Relaxed structures: amorphous Si50Al35Y15 oxide

A learned potential made each cell by melting and quenching, and DFT then relaxed it at 0 K.

A cell of the glass, with its volume free (Al13O63Si18Y5), relaxed in r2SCAN+rVV10:
99
Lattice="10.9035 0 0 0 10.9035 0 0 0 10.9035" pbc="T T T"
Si 4.425 8.611 0.011
O 2.122 1.007 0.061
Si 0.516 1.084 0.34
Al 5.74 5.796 0.342
O 5.54 7.504 0.331
O 2.934 8.003 0.542
Al 5.813 0.5 0.566
O 4.754 10.028 0.567
Si 7.507 3.917 0.662
Si 10.491 3.752 0.771
O 3.761 5.507 0.952
O 8.943 3.685 1.341
O 9.743 7.708 1.344
O 1.198 6.313 1.368
Si 2.75 6.673 1.48
O 6.374 4.672 1.734
O 0.09 1.011 1.919
O 0.595 3.635 2.001
O 6.297 0.629 2.238
Si 0.076 7.149 2.185
Y 9.988 10.011 2.566
O 0.819 8.52 2.746
O 3 7.083 3.026
Al 0.531 2.373 3.19
Si 6.565 5.138 3.405
O 6.59 9.136 3.407
O 7.748 6.242 3.497
Si 6.836 10.73 3.537
O 10.631 6.335 3.558
O 8.44 0.058 3.693
O 5.311 6.099 3.73
O 1.975 1.611 3.769
Al 2.088 8.385 4.013
O 6.564 3.771 4.196
Al 7.398 7.822 4.202
O 9.178 8.489 4.292
O 2.696 9.95 4.29
Al 3.754 6.119 4.359
O 0.161 10.668 4.429
O 10.457 2.785 4.549
Si 1.719 0.282 4.617
O 3.178 4.577 4.831
Si 10.131 7.252 4.799
O 6.273 0.366 5.078
O 2.956 7.347 5.372
O 0.655 7.97 5.372
O 3.99 2.103 5.917
O 6.896 7.866 5.866
Y 6.737 2.682 6.019
Si 9.76 2.843 5.991
O 9.392 6.65 6.018
Y 9.454 10.47 5.97
O 8.731 1.563 6.134
Si 3.621 3.729 6.091
O 8.602 4.026 6.105
O 1.799 0.632 6.234
Si 1.698 7.175 6.44
Si 6.053 10.743 6.645
O 4.927 4.32 6.825
O 4.776 9.804 6.809
O 1.218 5.773 6.877
Si 2.756 1.67 6.971
Al 8.76 5.459 7.047
O 2.399 3.306 7.145
O 7.508 10.182 7.222
O 10.682 2.974 7.284
O 4.806 7.038 7.326
Si 6.39 7.355 7.28
O 5.885 1.148 7.592
O 7.083 5.868 7.574
O 2.208 8.172 7.635
Al 3.977 8.537 7.614
O 10.438 10.131 7.898
Al 5.893 4.71 8.236
O 6.828 3.273 8.341
O 9.709 5.656 8.449
O 2.994 1.126 8.471
Y 0.655 4.434 8.541
O 6.68 8.196 8.639
Al 7.485 9.707 8.963
Al 6.368 1.832 9.258
O 3.783 8.657 9.381
Si 10.442 9.586 9.39
O 2.266 6.029 9.514
Al 2.12 7.766 9.481
O 5.039 5.061 9.734
O 0.474 8.286 9.734
O 8.928 9.015 9.712
O 2.718 3.328 9.935
O 6.874 0.164 9.957
Si 3.162 1.759 9.965
Al 3.356 4.901 10.203
Y 9.253 6.714 10.24
O 4.741 1.588 10.348
O 10.792 2.463 10.642
O 10.718 10.666 10.612
O 10.603 5.007 10.699
O 7.472 5.332 10.663
O 6.929 2.589 10.901

A cell of the glass, with its volume free (Al13O63Si18Y5), relaxed in r2SCAN+rVV10:
99
Lattice="10.9618 0 0 0 10.9618 0 0 0 10.9618" pbc="T T T"
O 10.352 3.274 0.301
Al 8.913 8.085 0.391
O 7.582 9.277 0.416
O 10.897 1.083 0.548
O 7.493 4.624 0.478
O 10.465 8.818 0.628
Y 4.017 8.205 0.726
O 3.342 10.413 0.65
O 1.913 8.231 0.833
Si 4.75 0.154 0.994
O 2.917 4.81 1.094
O 8.769 6.591 1.24
Y 1.184 10.354 1.557
O 4.872 1.551 1.721
Si 10.552 2.263 1.745
Si 7.516 5.716 1.728
O 6.045 6.561 1.753
O 5.491 9.815 1.83
Si 7.168 9.859 1.936
O 7.534 0.42 2.121
O 0.966 3.307 2.375
O 9.175 2.634 2.49
Si 2.282 4.31 2.481
O 3.832 7.243 2.796
O 0.216 1.105 2.88
O 7.848 8.784 2.892
O 2.585 0.258 3.119
Al 7.921 1.727 3.212
O 3.184 3.101 3.193
O 7.693 5.217 3.225
Si 5.272 6.521 3.245
Al 4.865 2.361 3.261
Al 1.712 1.846 3.399
O 1.965 5.603 3.416
O 1.447 8.369 3.444
O 6.552 2.824 3.673
Si 2.459 7.122 3.74
O 5.067 5.015 3.762
O 5.966 7.428 4.346
Al 6.657 4.462 4.426
Al 7.589 8.001 4.456
O 4.746 1.219 4.605
Al 3.281 0.288 4.704
O 8.099 0.79 4.711
O 10.124 9.776 4.653
Al 0.492 8.71 4.88
O 2.062 1.567 5.152
O 8.736 6.937 5.155
O 3.029 7.4 5.24
Si 8.856 10.463 5.344
O 7.568 9.435 5.498
O 0.288 7.161 5.615
O 3.979 9.917 5.619
Y 6.063 0.099 5.977
O 6.733 4.781 6.136
O 0.736 3.65 6.221
Si 3.047 8.695 6.24
O 1.546 9.432 6.17
Si 9.841 6.882 6.304
Si 1.461 2.262 6.516
O 8.998 2.851 6.709
O 9.175 10.872 6.876
O 0.404 1.176 7.092
Al 10.237 3.967 7.143
O 9.814 5.635 7.337
O 9.625 8.207 7.373
Al 9.577 1.488 7.523
O 2.74 2.384 7.501
Si 6.547 5.595 7.504
O 7.293 7.059 7.476
O 3.498 8.329 7.701
O 5.891 0.674 7.887
O 5.031 5.931 7.906
Y 0.122 10.045 7.947
Si 8.265 8.029 8.308
O 7.616 9.454 8.62
Al 4.371 7.28 8.75
O 10.467 3.461 8.874
O 7.218 4.896 8.885
Si 2.706 2.575 9.118
O 9.871 0.994 9.194
Al 5.597 1.438 9.375
O 0.937 8.887 9.442
O 2.636 4.165 9.483
O 1.397 1.863 9.713
O 8.725 7.369 9.723
O 4.007 1.94 9.752
O 5.303 8.353 9.841
O 6.747 2.583 9.939
Al 6.514 9.598 9.925
Si 10.762 2.121 10.051
Y 9.656 5.164 10.107
O 3.469 6.583 10.149
Si 6.547 4.127 10.187
Si 3.494 5.007 10.539
O 0.304 6.439 10.517
O 5.716 0.087 10.576
O 5.052 4.575 10.568
Si 0.702 7.966 10.75

A cell of the glass, with its volume free (Al13O63Si18Y5), relaxed in r2SCAN+rVV10:
99
Lattice="10.9372 0 0 0 10.9372 0 0 0 10.9372" pbc="T T T"
O 9.227 3.615 0.049
O 8.597 9.621 0.037
O 6.673 3.173 0.11
O 9.672 1.136 0.379
Y 1.933 8.575 0.474
Si 9.855 10.48 0.488
O 0.01 7.597 0.589
Al 7.948 8.123 0.558
O 4.612 1.496 0.683
Si 9.912 2.537 1.114
O 0.555 2.916 1.195
Si 1.025 4.465 1.207
O 10.537 5.313 1.429
Si 5.046 9.068 1.391
O 6.491 8.352 1.607
Si 10.275 6.882 1.845
O 6.927 0.969 1.963
Si 5.325 1.056 2.039
O 8.714 7.384 2.029
O 3.737 8.328 1.996
O 10.097 10.202 2.098
O 2.05 4.892 2.327
O 1.76 9.862 2.436
O 4.73 10.43 2.366
O 9.283 2.56 2.573
Al 7.633 2.129 3.019
Si 0.399 10.485 3.062
O 0.018 7.224 3.291
Al 7.295 7.802 3.27
O 5.042 1.887 3.39
Al 3.288 9.65 3.368
O 0.614 1.096 3.492
O 7.341 3.814 3.481
O 6.582 6.308 3.717
Al 1.777 4.606 4.047
O 2.605 2.904 4.216
O 6.558 9.109 4.171
Si 6.558 4.885 4.399
O 0.078 9.602 4.426
O 0.145 4.365 4.509
Si 10.357 8.058 4.548
O 2.739 0.142 4.581
Si 1.783 1.504 4.567
O 8.036 1.595 4.633
O 8.751 7.981 4.605
Al 4.357 2.771 4.677
O 5.048 4.377 4.804
O 3.091 8.493 4.768
Y 9.269 3.573 4.998
O 2.673 5.778 4.982
Al 7.599 9.094 5.535
Si 3.27 7.094 5.603
O 7.312 4.733 5.877
O 0.071 7.657 5.945
O 1.078 1.805 5.971
O 8.686 10.354 6.017
Si 8.086 0.895 6.086
O 4.784 6.917 6.215
Y 1.616 9.592 6.233
O 4.422 2.397 6.382
O 9.208 1.959 6.732
O 6.702 0.94 6.85
O 2.516 7.515 7.043
O 6.88 8.456 6.966
Y 5.364 4.504 7.157
Si 5.538 7.776 7.439
Al 10.56 7.627 7.643
O 2.118 0.111 7.687
Al 5.29 1.498 7.654
Al 1.508 1.748 7.654
O 0.326 9.176 8.046
O 9.128 6.785 8.066
O 4.555 8.791 8.221
Si 9.737 2.204 8.282
O 10.409 3.656 8.318
O 5.971 6.462 8.329
O 3.047 5.221 8.364
O 0.69 6.454 8.447
Si 2.296 6.696 8.488
O 0.018 1.125 8.568
O 5.473 2.929 8.697
O 4.753 0.375 8.842
O 2.274 2.807 8.75
Al 7.633 6.347 8.846
O 7.873 4.607 9.037
O 8.369 2.041 9.149
Al 1.017 10.469 9.057
Si 4.214 9.925 9.382
Si 2.653 4.111 9.58
Y 10.142 5.354 9.682
O 2.736 7.346 9.849
O 2.65 9.996 9.855
Si 7.873 3.324 10.039
O 8.049 6.813 10.437
Al 5.083 2.748 10.478
O 1.386 4.736 10.525
O 3.835 3.944 10.611
O 0.313 10.158 10.661
O 4.989 9.416 10.757

A cell of the glass, with its volume free (Al13O63Si18Y5), relaxed in r2SCAN+rVV10:
99
Lattice="10.9267 0 0 0 10.9267 0 0 0 10.9267" pbc="T T T"
O 4.403 0.545 0.136
Si 5.52 4.32 0.054
O 10.425 1.145 0.181
Si 1.371 8.853 0.306
Al 1.116 0.65 0.371
O 9.727 5.419 0.534
O 5.648 5.834 0.65
Y 7.124 7.503 0.624
O 9.182 8.812 0.947
O 6.354 3.328 1.078
O 1.016 7.431 1.069
O 6.837 10.15 1.237
O 1.286 10.105 1.317
O 2.267 1.586 1.438
Y 3.753 6.916 1.36
Si 3.783 1.034 1.659
O 10.573 3.33 2.037
Y 1.945 3.758 2.041
Si 9.951 4.802 2.027
O 5.502 7.924 2.292
O 4.429 2.345 2.435
Si 6.025 2.736 2.524
Si 9.237 8.919 2.55
O 8.511 5.011 2.719
O 3.449 5.133 2.741
O 0.261 5.66 2.745
Si 0.74 7.23 2.652
O 4.179 10.743 2.651
Al 7.234 10.762 2.786
O 6.919 1.488 2.893
O 7.933 7.937 2.924
O 8.989 10.461 3.032
O 10.526 8.228 3.194
O 2.185 7.463 3.292
Y 10.213 1.629 3.575
Si 6.406 8.113 3.613
O 6.315 3.891 3.69
O 1.331 2.92 4.04
Si 7.952 4.237 4.049
O 6.632 9.689 4.15
O 8.78 2.927 4.321
Si 3.921 10.733 4.317
O 2.62 0.766 4.403
Y 4.44 5.026 4.704
O 5.912 7.169 4.775
O 3.662 9.243 4.769
Al 2.551 7.934 4.957
Si 2.265 2.166 5.098
O 5.07 0.456 5.246
O 7.938 5.338 5.196
O 10.714 0.857 5.439
O 3.514 3.119 5.644
O 3.556 6.709 5.693
O 1.042 8.257 5.682
Al 6.298 10.315 5.879
Al 5.083 7.243 6.519
O 5.756 5.53 6.643
O 1.794 1.787 6.67
Si 7.358 5.267 6.714
O 7.518 0.136 6.886
Si 0.375 0.809 6.924
O 5.878 8.908 6.852
Si 0.736 8.623 7.214
O 7.78 3.858 7.314
Al 3.179 2.781 7.44
O 0.808 10.251 7.372
O 8.057 6.476 7.535
O 10.129 8.121 7.571
O 10.544 1.591 8.078
O 2.68 4.187 8.193
O 4.507 7.479 8.233
O 1.753 7.856 8.164
Si 9.303 7.019 8.392
Si 7.686 0.231 8.467
O 4.101 1.723 8.456
Al 5.336 9.017 8.58
O 3.918 10.045 8.817
O 10.277 5.824 8.947
Al 7.768 3.453 8.963
O 7.901 1.716 9.125
Al 3.051 7.591 9.217
O 6.376 10.527 9.191
O 9.005 10.55 9.224
Si 3.533 0.551 9.385
Al 9.732 1.583 9.594
O 6.404 4.229 9.647
O 9.449 3.482 9.741
O 8.599 7.78 9.668
O 2.033 0.764 9.833
Al 2.688 4.57 9.834
Si 10.442 4.737 10.14
O 0.322 9.118 10.061
Al 9.555 9.203 10.192
O 3.037 6.194 10.272
O 5.639 8.543 10.371
O 1.037 4.291 10.577
O 2.899 8.604 10.763
O 3.941 3.83 10.906
Al 5.762 10.234 10.863
